Relaxed structures: I-43d Cu15Si4(110) on P-3m1 ZrS2(0001)

2 cells of Cu15Si4(110) on 11 of ZrS2(0001), with [001] along [5-4-10]; the film is strained by +2.8% and −3.6% in the plane and +0.5% along its normal. The learned potential PET-MAD placed the film on the substrate, for up to three pairs of terminations. DFT then relaxed up to 6 Å on each side of the interface, with the rest of the substrate held and the rest of the film rigid, and the same atoms of each slab alone.

The interface (120 Cu, 88 S, 32 Si and 44 Zr atoms), relaxed in r2SCAN+rVV10:
284
Lattice="-1.8389 9.5554 0 -12.8726 -3.1851 0 0 0 48" pbc="T T F"
S -11.035 -2.131 6.658
S -12.874 1.054 6.658
S -9.196 1.054 6.658
S -5.518 1.054 6.658
S -1.84 1.054 6.658
S -11.035 4.239 6.658
S -7.357 4.239 6.658
S -3.679 4.239 6.658
S -9.196 7.425 6.658
S -5.518 7.425 6.658
S -1.84 7.425 6.658
Zr -11.037 -0.013 8.097
Zr -7.359 -0.012 8.097
Zr -3.682 -0.012 8.097
Zr -12.876 3.173 8.097
Zr -9.198 3.173 8.097
Zr -5.521 3.173 8.097
Zr -1.843 3.173 8.097
Zr -11.037 6.358 8.097
Zr -7.359 6.358 8.097
Zr -3.682 6.358 8.097
Zr -1.843 9.543 8.097
S -12.873 -1.066 9.53
S -9.195 -1.066 9.53
S -5.517 -1.066 9.53
S -11.034 2.119 9.53
S -7.356 2.12 9.53
S -3.678 2.12 9.53
S -12.873 5.305 9.53
S -9.195 5.305 9.53
S -5.517 5.305 9.53
S -1.839 5.305 9.53
S -3.678 8.49 9.53
S -11.034 -2.123 12.452
S -12.873 1.062 12.452
S -9.195 1.062 12.452
S -5.517 1.062 12.452
S -1.839 1.062 12.452
S -11.034 4.247 12.452
S -7.356 4.247 12.452
S -3.678 4.247 12.452
S -9.195 7.432 12.452
S -5.517 7.432 12.452
S -1.839 7.432 12.452
Zr -11.034 0 13.893
Zr -7.356 0 13.893
Zr -3.678 0 13.893
Zr 0 0 13.893
Zr -12.873 3.185 13.893
Zr -9.195 3.185 13.893
Zr -5.517 3.185 13.893
Zr -1.839 3.185 13.893
Zr -11.034 6.37 13.893
Zr -7.356 6.37 13.893
Zr -3.678 6.37 13.893
S -12.873 -1.062 15.334
S -9.195 -1.062 15.334
S -5.517 -1.062 15.334
S -11.034 2.123 15.334
S -7.356 2.123 15.334
S -3.678 2.123 15.334
S -12.873 5.309 15.334
S -9.195 5.309 15.334
S -5.517 5.309 15.334
S -1.839 5.309 15.334
S -3.678 8.494 15.334
S -11.034 -2.123 18.309
S -12.873 1.062 18.309
S -9.195 1.062 18.309
S -5.517 1.062 18.309
S -1.839 1.062 18.309
S -11.034 4.247 18.309
S -7.356 4.247 18.309
S -3.678 4.247 18.309
S -9.195 7.432 18.309
S -5.517 7.432 18.309
S -1.839 7.432 18.309
Zr -11.034 0 19.75
Zr -7.356 0 19.75
Zr -3.678 0 19.75
Zr 0 0 19.75
Zr -12.873 3.185 19.75
Zr -9.195 3.185 19.75
Zr -5.517 3.185 19.75
Zr -1.839 3.185 19.75
Zr -11.034 6.37 19.75
Zr -7.356 6.37 19.75
Zr -3.678 6.37 19.75
S -12.873 -1.062 21.191
S -9.195 -1.062 21.191
S -5.517 -1.062 21.191
S -11.034 2.123 21.191
S -7.356 2.123 21.191
S -3.678 2.123 21.191
S -12.873 5.309 21.191
S -9.195 5.309 21.191
S -5.517 5.309 21.191
S -1.839 5.309 21.191
S -3.678 8.494 21.191
S -1.827 1.114 23.983
S -3.696 4.316 24.019
S -1.871 7.464 24.002
S -10.993 -2.06 24.084
S -5.622 1.047 24.096
S -12.819 1.098 24.071
S -10.971 4.242 24.146
S -7.418 4.274 24.141
S -5.57 7.427 24.061
S -9.168 1.083 24.212
S -9.194 7.477 24.203
Zr -3.654 0.053 25.399
Zr -12.946 3.247 25.442
Zr -5.48 3.202 25.435
Zr -1.846 3.233 25.421
Zr -11.056 0.016 25.542
Zr -0.034 0.032 25.456
Zr -11.077 6.358 25.498
Zr -3.682 6.437 25.477
Zr -7.326 6.389 25.556
Zr -7.345 0.006 25.698
Zr -9.172 3.173 25.655
S -3.618 2.163 26.887
S -12.934 -1.047 26.998
S -12.947 5.323 26.959
S -5.46 5.281 27.012
S -1.872 5.379 26.992
S -3.686 8.567 27.027
S -9.276 -1.114 27.124
S -5.381 -1.026 27.056
S -11.153 2.139 27.126
S -7.278 2.213 27.098
S -9.195 5.388 27.162
Cu -3.255 0.52 28.461
Cu -10.346 3.702 28.615
Cu -0.267 0.691 28.704
Cu -12.907 3.624 28.658
Cu -7.813 3.807 28.724
Cu -10.351 -2.062 29.028
Cu -5.786 0.082 29.009
Cu -8.202 -0.564 29.074
Cu -5.2 4.289 29.053
Cu -2.391 5.988 29.116
Cu -11.522 1.652 29.485
Cu -9.331 5.782 29.494
Cu -3.564 8.262 29.46
Cu -5.992 7.95 29.587
Cu -1.96 2.297 29.721
Cu -9.031 1.856 29.876
Si -4.341 2.12 29.964
Si -11.685 5.317 30.024
Cu -6.623 2.096 30.072
Cu -14.105 5.15 30.114
Cu -12.426 -0.627 30.194
Cu -6.928 5.727 30.288
Si -0.885 4.558 30.409
Si -4.527 6.251 30.407
Si -10.126 -0.129 30.479
Si -8.262 7.779 30.48
Cu -3.217 4.161 30.704
Cu -3.021 0.349 30.939
Cu -10.583 7.359 30.981
Si -0.685 0.569 31.064
Cu -10.285 3.673 31.079
Si -7.977 3.778 31.112
Cu -12.702 3.394 31.197
Cu -11.119 -2.449 31.29
Cu -7.813 0.089 31.381
Cu -5.379 0.304 31.427
Cu -5.504 3.949 31.431
Cu -2.3 6.348 31.489
Cu -11.722 1.027 31.884
Cu -6.196 7.406 31.931
Cu -1.471 2.85 32.041
Cu -8.922 5.908 31.979
Cu -3.796 8.121 32.17
Cu -9.364 1.728 32.313
Cu -4.009 2.145 32.362
Cu -11.536 5.301 32.4
Cu -6.9 2.217 32.564
Cu -14.253 5.419 32.574
Cu -10.042 -0.606 32.809
Cu -4.516 5.825 32.805
Cu -12.412 -1.355 33.038
Cu -6.364 -1.317 32.984
Cu -13.628 1.942 33.016
Cu -6.906 5.058 33.048
Si -3.912 -0.261 33.315
Cu -1.739 0.733 33.349
Si -11.287 2.928 33.309
Cu -9.067 3.9 33.41
Cu -2.937 4.144 33.537
Cu -10.32 7.268 33.58
Si -7.994 0.341 33.868
Si -5.246 3.559 33.917
Si -12.626 6.744 33.94
Si -2.478 6.726 33.871
Cu -5.692 0.949 34.258
Cu -13.048 4.134 34.258
Cu -11.872 0.713 34.429
Cu -6.355 7.084 34.429
Si -1.178 2.907 34.518
Si -8.533 6.092 34.518
Cu -9.677 1.779 34.724
Cu -3.52 1.934 34.742
Cu -10.876 5.119 34.742
Cu -4.16 8.149 34.724
Cu -7.335 2.597 34.954
Cu -1.818 8.967 34.954
Cu -9.686 -0.997 35.263
Cu -4.169 5.373 35.263
Cu -6.826 -1.047 35.445
Cu -1.309 5.323 35.445
Cu -12.137 -1.464 35.593
Cu -6.62 4.906 35.593
Cu -4.238 -0.382 35.781
Cu -11.593 2.803 35.781
Cu -1.65 0.989 35.934
Cu -9.005 4.174 35.934
Cu -5.107 3.152 36.295
Cu -12.462 6.337 36.295
Cu -2.644 3.466 36.423
Cu -10 6.651 36.423
Cu -8.357 0.699 36.456
Cu -2.84 7.069 36.456
Si -10.805 0.567 36.671
Si -5.288 6.937 36.671
Cu -13.124 0.404 36.758
Cu -7.607 6.774 36.758
Cu -6.005 0.936 36.915
Cu -13.361 4.121 36.915
Si -3.682 1.415 37.331
Si -7.357 3.036 37.286
Si -11.038 4.601 37.331
Si -1.841 9.406 37.286
Cu -9.699 2.502 37.602
Cu -4.182 8.872 37.602
Cu -9.508 -1.234 37.734
Cu -3.992 5.136 37.734
Si -7.143 -0.996 37.837
Si -1.626 5.375 37.837
Cu -11.89 -1.327 38.169
Cu -4.681 -0.83 38.187
Cu -12.037 2.355 38.187
Cu -6.373 5.043 38.169
Cu -1.463 1.479 38.373
Cu -8.818 4.665 38.373
Cu -5.413 2.585 38.685
Cu -12.769 5.771 38.685
Cu -7.832 1.279 38.803
Cu -2.315 7.649 38.803
Cu -3.003 3.268 38.887
Cu -10.358 6.454 38.887
Cu -10.489 0.574 39.048
Cu -4.972 6.945 39.048
Cu -13.412 0.553 39.15
Cu -7.895 6.923 39.15
Cu -3.716 1.048 39.839
Cu -11.072 4.233 39.839
Cu -8.271 -0.874 40.02
Cu -6.027 0.079 40.018
Cu -13.382 3.264 40.018
Cu -2.754 5.497 40.02
Cu -12.758 -2.781 40.086
Si -10.441 -1.842 40.137
Cu -7.241 3.589 40.086
Si -4.924 4.528 40.137
Cu -9.416 2.61 40.401
Cu -3.899 8.98 40.401
Si -11.665 1.882 40.724
Si -1.562 1.975 40.728
Si -8.918 5.16 40.728
Si -6.149 8.252 40.724
Cu -12.134 -0.499 40.95
Cu -6.617 5.872 40.95
Cu -5.513 2.242 41.124
Cu -12.869 5.428 41.124
Si -7.663 1.245 41.238
Si -2.147 7.616 41.238
Cu -3.309 3.345 41.324
Cu -10.665 6.53 41.324
Cu -9.862 0.372 41.387
Cu -1.027 4.336 41.413
Cu -4.345 6.742 41.387
Cu -8.382 7.522 41.413

The strained slab of I-43d Cu15Si4(110) alone (120 Cu and 32 Si atoms), relaxed in r2SCAN+rVV10:
152
Lattice="-1.8389 9.5554 0 -12.8726 -3.1851 0 0 0 25.92" pbc="T T F"
Cu -3.046 0.394 6.572
Cu -10.402 3.58 6.573
Cu -0.505 0.608 6.76
Cu -7.861 3.794 6.761
Cu -5.473 0.147 6.977
Cu -12.828 3.332 6.978
Cu -10.876 -2.265 7.064
Cu -5.36 4.104 7.063
Cu -7.879 -0.232 7.165
Cu -2.361 6.14 7.167
Cu -11.443 1.436 7.301
Cu -5.926 7.806 7.301
Cu -1.957 2.369 7.565
Cu -9.313 5.555 7.567
Cu -9.062 1.836 7.678
Si -4.299 2.098 7.745
Si -11.655 5.284 7.746
Cu -3.546 8.206 7.678
Cu -6.658 2.028 7.964
Cu -14.015 5.213 7.963
Cu -12.452 -0.675 8.144
Cu -6.935 5.695 8.145
Si -13.725 1.413 8.2
Si -8.209 7.783 8.2
Si -10.082 -0.244 8.251
Si -4.565 6.127 8.252
Cu -3.237 4.16 8.573
Cu -10.592 7.346 8.577
Cu -3.043 0.358 8.987
Cu -10.4 3.542 8.986
Si -0.684 0.594 9.101
Si -8.04 3.779 9.101
Cu -11.055 -2.438 9.415
Cu -5.439 0.336 9.429
Cu -12.796 3.522 9.43
Cu -5.538 3.934 9.415
Cu -7.857 -0.072 9.515
Cu -2.342 6.295 9.517
Cu -11.707 1.08 9.73
Cu -6.191 7.451 9.73
Cu -1.522 2.854 9.911
Cu -8.877 6.038 9.912
Cu -9.326 1.753 10.187
Cu -4.035 2.181 10.243
Cu -11.391 5.365 10.244
Cu -3.809 8.123 10.187
Cu -6.912 2.2 10.476
Cu -14.269 5.384 10.476
Cu -10.086 -0.531 10.712
Cu -4.571 5.84 10.714
Cu -12.45 -1.293 10.98
Cu -6.277 -1.329 10.967
Cu -13.632 1.855 10.968
Cu -6.934 5.076 10.981
Si -3.93 -0.264 11.252
Cu -1.747 0.758 11.325
Si -11.286 2.921 11.252
Cu -9.103 3.943 11.325
Cu -2.969 4.158 11.446
Cu -10.325 7.343 11.447
Si -8.013 0.354 11.835
Si -5.267 3.557 11.839
Si -12.623 6.742 11.839
Si -2.496 6.724 11.835
Cu -5.703 0.969 12.174
Cu -13.059 4.154 12.174
Cu -11.882 0.733 12.344
Cu -6.365 7.103 12.344
Si -1.188 2.926 12.433
Si -8.544 6.112 12.433
Cu -9.688 1.798 12.639
Cu -4.171 8.168 12.639
Cu -3.531 1.953 12.658
Cu -10.887 5.139 12.658
Cu -7.346 2.617 12.869
Cu -1.829 8.987 12.869
Cu -9.696 -0.977 13.178
Cu -4.18 5.393 13.178
Cu -6.837 -1.028 13.361
Cu -1.32 5.343 13.361
Cu -12.148 -1.444 13.509
Cu -6.631 4.926 13.509
Cu -4.248 -0.362 13.697
Cu -11.604 2.823 13.697
Cu -1.66 1.008 13.85
Cu -9.016 4.193 13.85
Cu -5.117 3.172 14.21
Cu -12.473 6.357 14.21
Cu -2.655 3.486 14.339
Cu -10.011 6.671 14.339
Cu -8.368 0.718 14.371
Cu -2.851 7.089 14.371
Si -10.816 0.586 14.587
Si -5.299 6.957 14.587
Cu -13.134 0.424 14.673
Cu -7.618 6.794 14.673
Cu -6.016 0.955 14.831
Cu -13.372 4.14 14.831
Si -3.693 1.435 15.246
Si -7.368 3.056 15.202
Si -11.048 4.62 15.246
Si -1.851 9.426 15.202
Cu -9.71 2.521 15.517
Cu -4.193 8.891 15.517
Cu -9.519 -1.214 15.65
Cu -4.002 5.156 15.65
Si -7.153 -0.976 15.753
Si -1.637 5.394 15.753
Cu -11.9 -1.307 16.084
Cu -4.692 -0.811 16.102
Cu -12.048 2.374 16.102
Cu -6.384 5.063 16.084
Cu -1.473 1.499 16.288
Cu -8.829 4.684 16.288
Cu -5.424 2.605 16.6
Cu -12.78 5.79 16.6
Cu -7.842 1.299 16.718
Cu -2.325 7.669 16.718
Cu -3.013 3.288 16.803
Cu -10.369 6.473 16.803
Cu -10.5 0.594 16.964
Cu -4.983 6.964 16.964
Cu -13.423 0.572 17.066
Cu -7.906 6.943 17.066
Cu -3.727 1.068 17.755
Cu -11.082 4.253 17.755
Cu -8.282 -0.854 17.936
Cu -6.037 0.098 17.934
Cu -13.393 3.284 17.934
Cu -2.765 5.516 17.936
Cu -12.769 -2.761 18.001
Cu -7.252 3.609 18.001
Si -10.452 -1.822 18.052
Si -4.935 4.548 18.052
Cu -9.426 2.63 18.317
Cu -3.91 9 18.317
Si -11.676 1.902 18.639
Si -1.573 1.994 18.643
Si -8.929 5.179 18.643
Si -6.159 8.272 18.639
Cu -12.144 -0.479 18.865
Cu -6.628 5.891 18.865
Cu -5.524 2.262 19.039
Cu -12.88 5.447 19.039
Si -7.674 1.265 19.154
Cu -3.32 3.365 19.239
Cu -10.676 6.55 19.239
Si -2.157 7.635 19.154
Cu -9.872 0.391 19.303
Cu -1.037 4.356 19.328
Cu -4.356 6.761 19.303
Cu -8.393 7.541 19.328

The interface (120 Cu, 88 S, 32 Si and 44 Zr atoms), relaxed in r2SCAN+rVV10:
284
Lattice="-1.8389 9.5554 0 -12.8726 -3.1851 0 0 0 50.4" pbc="T T F"
S -11.035 -2.131 7.62
S -12.874 1.054 7.62
S -9.196 1.054 7.62
S -5.518 1.054 7.62
S -1.84 1.054 7.62
S -11.035 4.239 7.62
S -7.357 4.239 7.62
S -3.679 4.239 7.62
S -9.196 7.425 7.62
S -5.518 7.425 7.62
S -1.84 7.425 7.62
Zr -11.037 -0.013 9.058
Zr -7.359 -0.012 9.058
Zr -3.682 -0.012 9.058
Zr -12.876 3.173 9.058
Zr -9.198 3.173 9.058
Zr -5.521 3.173 9.058
Zr -1.843 3.173 9.058
Zr -11.037 6.358 9.058
Zr -7.359 6.358 9.058
Zr -3.682 6.358 9.058
Zr -1.843 9.543 9.058
S -12.873 -1.066 10.492
S -9.195 -1.066 10.492
S -5.517 -1.066 10.492
S -11.034 2.119 10.492
S -7.356 2.12 10.492
S -3.678 2.12 10.492
S -12.873 5.305 10.492
S -9.195 5.305 10.492
S -5.517 5.305 10.492
S -1.839 5.305 10.492
S -3.678 8.49 10.492
S -11.034 -2.123 13.414
S -12.873 1.062 13.414
S -9.195 1.062 13.414
S -5.517 1.062 13.414
S -1.839 1.062 13.414
S -11.034 4.247 13.414
S -7.356 4.247 13.414
S -3.678 4.247 13.414
S -9.195 7.432 13.414
S -5.517 7.432 13.414
S -1.839 7.432 13.414
Zr -11.034 0 14.854
Zr -7.356 0 14.854
Zr -3.678 0 14.854
Zr 0 0 14.854
Zr -12.873 3.185 14.854
Zr -9.195 3.185 14.854
Zr -5.517 3.185 14.854
Zr -1.839 3.185 14.854
Zr -11.034 6.37 14.854
Zr -7.356 6.37 14.854
Zr -3.678 6.37 14.854
S -12.873 -1.062 16.295
S -9.195 -1.062 16.295
S -5.517 -1.062 16.295
S -11.034 2.123 16.295
S -7.356 2.123 16.295
S -3.678 2.123 16.295
S -12.873 5.309 16.295
S -9.195 5.309 16.295
S -5.517 5.309 16.295
S -1.839 5.309 16.295
S -3.678 8.494 16.295
S -11.034 -2.123 19.27
S -12.873 1.062 19.27
S -9.195 1.062 19.27
S -5.517 1.062 19.27
S -1.839 1.062 19.27
S -11.034 4.247 19.27
S -7.356 4.247 19.27
S -3.678 4.247 19.27
S -9.195 7.432 19.27
S -5.517 7.432 19.27
S -1.839 7.432 19.27
Zr -11.034 0 20.711
Zr -7.356 0 20.711
Zr -3.678 0 20.711
Zr 0 0 20.711
Zr -12.873 3.185 20.711
Zr -9.195 3.185 20.711
Zr -5.517 3.185 20.711
Zr -1.839 3.185 20.711
Zr -11.034 6.37 20.711
Zr -7.356 6.37 20.711
Zr -3.678 6.37 20.711
S -12.873 -1.062 22.152
S -9.195 -1.062 22.152
S -5.517 -1.062 22.152
S -11.034 2.123 22.152
S -7.356 2.123 22.152
S -3.678 2.123 22.152
S -12.873 5.309 22.152
S -9.195 5.309 22.152
S -5.517 5.309 22.152
S -1.839 5.309 22.152
S -3.678 8.494 22.152
S -5.549 1.052 25.01
S -1.853 1.111 25.026
S -11.008 4.22 25.042
S -7.391 4.247 25.031
S -3.68 4.286 25.049
S -9.187 7.447 25.047
S -5.479 7.424 25.024
S -11.057 -2.087 25.056
S -12.863 1.02 25.064
S -9.236 1.052 25.109
S -1.864 7.448 25.053
Zr -3.694 0.022 26.408
Zr -0.059 0.016 26.423
Zr -12.898 3.155 26.407
Zr -5.527 3.198 26.413
Zr -11.036 6.374 26.422
Zr -7.32 6.394 26.432
Zr -11.051 -0.015 26.546
Zr -7.361 0.016 26.494
Zr -9.169 3.182 26.514
Zr -1.878 3.241 26.497
Zr -3.693 6.385 26.532
S -12.9 5.3 27.842
S -5.469 -1.068 27.943
S -3.723 2.126 27.933
S -9.181 5.341 27.948
S -9.205 -1.103 28.012
S -11.087 2.142 28.011
S -7.311 2.107 27.965
S -5.536 5.296 28.002
S -1.83 5.319 27.998
S -3.717 8.535 27.996
S -12.914 -1.091 28.057
Cu -5.325 2.634 29.523
Cu -12.397 5.994 29.841
Cu -4.71 -0.92 30.118
Cu -1.286 1.77 30.069
Cu -11.923 2.288 30.136
Cu -8.739 4.869 30.087
Cu -6.193 5.067 30.214
Cu -11.725 -1.322 30.281
Cu -9.29 -1.21 30.339
Cu -4.045 8.953 30.346
Si -1.452 5.289 30.49
Cu -3.813 5.137 30.642
Si -6.996 -1.074 30.693
Cu -9.583 2.566 30.846
Si -3.561 1.366 30.943
Si -7.245 3.038 30.967
Si -14.556 6.171 30.998
Si -10.935 4.541 31.092
Cu -13.256 4.091 31.338
Cu -5.878 0.966 31.357
Cu -12.961 0.469 31.543
Si -10.64 0.531 31.512
Si -5.147 7.012 31.462
Cu -7.483 6.76 31.572
Cu -2.728 7.171 31.575
Cu -8.212 0.739 31.699
Cu -2.461 3.383 31.696
Cu -9.898 6.616 31.767
Cu -4.926 3.188 31.888
Cu -12.327 6.32 32.126
Cu -1.525 0.901 32.328
Cu -8.779 4.265 32.408
Cu -4.157 -0.429 32.468
Cu -11.581 2.705 32.532
Cu -6.406 4.9 32.729
Cu -12.034 -1.484 32.756
Cu -1.327 5.304 32.924
Cu -6.771 -1.081 32.996
Cu -9.5 -0.985 32.995
Cu -3.99 5.487 33.056
Cu -7.162 2.568 33.307
Cu -14.543 5.734 33.34
Cu -9.532 1.808 33.513
Cu -3.416 1.887 33.477
Cu -4.014 8.163 33.482
Cu -10.739 5.029 33.554
Si -1.056 2.886 33.767
Si -8.364 6.101 33.832
Cu -11.682 0.657 33.88
Cu -6.168 7.076 33.87
Cu -5.561 0.915 34.058
Cu -12.924 4.093 34.055
Si -5.111 3.512 34.331
Si -7.893 0.378 34.437
Si -12.478 6.712 34.413
Si -2.375 6.752 34.44
Cu -2.832 4.076 34.736
Cu -10.185 7.27 34.752
Cu -1.63 0.699 34.905
Cu -8.964 3.876 34.943
Si -3.792 -0.303 34.993
Si -11.15 2.872 35.006
Cu -12.315 -1.413 35.25
Cu -13.509 1.887 35.233
Cu -6.769 4.952 35.232
Cu -6.151 -1.292 35.274
Cu -9.957 -0.608 35.445
Cu -4.44 5.762 35.445
Cu -6.791 2.168 35.754
Cu -14.147 5.353 35.754
Cu -3.931 2.117 35.937
Cu -11.287 5.302 35.937
Cu -9.242 1.701 36.085
Cu -3.726 8.071 36.085
Cu -1.343 2.783 36.273
Cu -8.698 5.968 36.273
Cu -11.627 0.968 36.426
Cu -6.111 7.338 36.426
Cu -7.729 -0.054 36.786
Cu -2.212 6.317 36.786
Cu -10.977 -2.502 36.949
Cu -5.46 3.868 36.949
Cu -5.271 0.275 36.961
Cu -12.627 3.46 36.961
Si -0.552 0.546 37.209
Si -7.908 3.731 37.209
Cu -2.887 0.375 37.324
Cu -10.243 3.56 37.324
Cu -3.118 4.091 37.462
Cu -10.473 7.277 37.462
Si -13.646 1.418 37.704
Si -8.129 7.788 37.704
Si -9.998 -0.262 37.781
Si -4.481 6.108 37.781
Cu -12.326 -0.672 38.193
Cu -6.809 5.698 38.193
Cu -6.604 2.012 38.274
Cu -13.96 5.197 38.274
Si -4.259 2.113 38.364
Si -11.615 5.298 38.364
Cu -1.811 2.272 38.575
Cu -9.167 5.457 38.575
Cu -8.979 1.76 38.67
Cu -3.462 8.13 38.67
Cu -11.41 1.585 38.816
Cu -5.894 7.956 38.816
Cu -7.93 -0.594 39.163
Cu -2.413 5.777 39.163
Cu -10.849 -2.236 39.376
Cu -5.55 0.146 39.449
Cu -12.906 3.331 39.449
Cu -5.332 4.134 39.376
Cu -0.5 0.533 39.654
Cu -7.856 3.718 39.654
Cu -3.122 0.63 39.838
Cu -10.478 3.815 39.838
Cu -13.619 0.952 39.965
Cu -8.103 7.323 39.965
Cu -3.135 3.455 40.143
Cu -10.491 6.64 40.143
Cu -10.058 0.023 40.158
Cu -4.541 6.394 40.158
Si -7.393 1.288 40.517
Si -1.876 7.658 40.517
Cu -5.108 2.102 40.918
Cu -12.464 5.287 40.918
Cu -12.24 -0.776 41.04
Cu -6.723 5.594 41.04
Si -11.669 1.691 41.264
Si -6.152 8.061 41.264
Cu -9.328 2.302 41.364
Cu -3.811 8.672 41.364
Si -1.569 1.609 41.595
Si -8.925 4.794 41.595
Cu -8.23 -1.004 41.691
Cu -2.714 5.366 41.691
Si -10.39 -2.01 41.777
Si -4.873 4.361 41.777
Cu -12.546 -3.087 41.941
Cu -5.991 -0.057 41.931
Cu -13.347 3.128 41.931
Cu -7.03 3.284 41.941
Cu -3.659 0.599 42.264
Cu -11.015 3.785 42.264
Cu -0.862 3.867 42.334
Cu -8.218 7.052 42.334
Cu -10.267 0.252 42.535
Cu -3.175 2.997 42.541
Cu -10.531 6.182 42.541
Cu -4.75 6.623 42.535
Cu -7.914 1.087 42.852
Cu -2.397 7.457 42.852

The strained slab of I-43d Cu15Si4(110) alone (120 Cu and 32 Si atoms), relaxed in r2SCAN+rVV10:
152
Lattice="-1.8389 9.5554 0 -12.8726 -3.1851 0 0 0 26.88" pbc="T T F"
Cu -4.879 2.972 6.938
Cu -12.236 6.156 6.936
Cu -1.231 1.653 7.312
Cu -8.586 4.838 7.314
Cu -4.605 -0.941 7.352
Cu -11.961 2.244 7.353
Cu -11.651 -1.356 7.474
Cu -6.133 5.015 7.474
Cu -9.255 -1.235 7.628
Si -6.935 -1.119 7.558
Cu -3.737 5.136 7.627
Si -1.419 5.252 7.559
Cu -9.546 2.549 7.846
Cu -4.029 8.919 7.849
Si -7.18 2.962 7.927
Si -14.537 6.147 7.926
Si -3.521 1.326 7.976
Si -10.877 4.512 7.975
Cu -5.842 0.972 8.271
Cu -13.197 4.157 8.273
Si -10.621 0.559 8.534
Si -5.104 6.929 8.534
Cu -12.967 0.375 8.633
Cu -7.449 6.747 8.634
Cu -8.163 0.731 8.732
Cu -2.646 7.102 8.734
Cu -2.491 3.367 8.78
Cu -9.846 6.552 8.78
Cu -4.943 3.14 9.239
Cu -12.297 6.327 9.238
Cu -4.137 -0.368 9.647
Cu -1.451 0.952 9.572
Cu -11.489 2.82 9.647
Cu -8.811 4.134 9.572
Cu -11.984 -1.488 9.925
Cu -6.47 4.88 9.924
Cu -6.772 -1.057 9.953
Cu -1.254 5.313 9.954
Cu -9.498 -0.929 10.122
Cu -3.983 5.441 10.122
Cu -7.146 2.518 10.348
Cu -14.5 5.704 10.347
Cu -9.502 1.779 10.582
Cu -3.37 1.882 10.619
Cu -10.726 5.07 10.62
Cu -3.985 8.152 10.581
Cu -11.68 0.711 10.934
Si -1.03 2.919 10.895
Si -8.386 6.104 10.894
Cu -6.162 7.079 10.934
Cu -5.548 0.924 11.176
Cu -12.904 4.108 11.175
Si -7.871 0.359 11.516
Si -5.128 3.537 11.524
Si -12.483 6.722 11.524
Si -2.354 6.73 11.515
Cu -2.827 4.093 11.835
Cu -10.183 7.279 11.836
Cu -1.606 0.696 12.05
Si -3.775 -0.306 12.096
Si -11.131 2.879 12.096
Cu -8.963 3.881 12.05
Cu -6.149 -1.288 12.297
Cu -13.506 1.897 12.298
Cu -12.303 -1.377 12.361
Cu -6.786 4.993 12.361
Cu -9.961 -0.603 12.53
Cu -4.444 5.767 12.53
Cu -6.795 2.173 12.839
Cu -14.151 5.358 12.839
Cu -3.936 2.123 13.022
Cu -11.291 5.308 13.022
Cu -9.247 1.706 13.17
Cu -3.73 8.077 13.17
Cu -1.347 2.788 13.358
Cu -8.703 5.973 13.358
Cu -11.632 0.973 13.511
Cu -6.115 7.344 13.511
Cu -7.733 -0.048 13.871
Cu -2.216 6.322 13.871
Cu -10.981 -2.497 14.034
Cu -5.276 0.28 14.046
Cu -12.631 3.466 14.046
Cu -5.464 3.873 14.034
Si -0.557 0.551 14.294
Si -7.912 3.736 14.294
Cu -2.891 0.381 14.409
Cu -10.247 3.566 14.409
Cu -3.122 4.097 14.547
Cu -10.478 7.282 14.547
Si -13.651 1.423 14.789
Si -8.134 7.794 14.789
Si -10.002 -0.256 14.866
Si -4.486 6.114 14.866
Cu -12.331 -0.666 15.278
Cu -6.814 5.704 15.278
Cu -6.609 2.017 15.359
Si -4.263 2.119 15.449
Cu -13.965 5.202 15.359
Si -11.619 5.304 15.449
Cu -1.815 2.277 15.66
Cu -9.171 5.462 15.66
Cu -8.984 1.766 15.755
Cu -3.467 8.136 15.755
Cu -11.415 1.591 15.901
Cu -5.898 7.961 15.901
Cu -7.934 -0.588 16.248
Cu -2.417 5.782 16.248
Cu -10.853 -2.231 16.461
Cu -5.554 0.152 16.534
Cu -12.91 3.337 16.534
Cu -5.336 4.14 16.461
Cu -0.504 0.539 16.739
Cu -7.86 3.724 16.739
Cu -3.127 0.636 16.923
Cu -10.482 3.821 16.923
Cu -13.624 0.958 17.05
Cu -8.107 7.328 17.05
Cu -10.062 0.029 17.244
Cu -3.14 3.46 17.228
Cu -4.545 6.399 17.244
Cu -10.495 6.645 17.228
Si -7.397 1.293 17.603
Si -1.88 7.664 17.603
Cu -5.112 2.108 18.003
Cu -12.468 5.293 18.003
Cu -12.245 -0.77 18.125
Cu -6.728 5.6 18.125
Si -11.673 1.696 18.349
Si -6.157 8.067 18.349
Cu -9.333 2.307 18.45
Cu -3.816 8.678 18.45
Si -1.573 1.615 18.68
Si -8.929 4.8 18.68
Cu -8.235 -0.998 18.776
Cu -2.718 5.372 18.776
Si -10.394 -2.004 18.862
Si -4.877 4.366 18.862
Cu -12.551 -3.081 19.026
Cu -5.996 -0.052 19.017
Cu -13.352 3.133 19.017
Cu -7.034 3.289 19.026
Cu -3.663 0.605 19.349
Cu -11.019 3.79 19.349
Cu -0.866 3.872 19.419
Cu -8.222 7.057 19.419
Cu -10.271 0.258 19.62
Cu -3.18 3.003 19.626
Cu -10.535 6.188 19.626
Cu -4.754 6.628 19.62
Cu -7.918 1.092 19.937
Cu -2.401 7.463 19.937
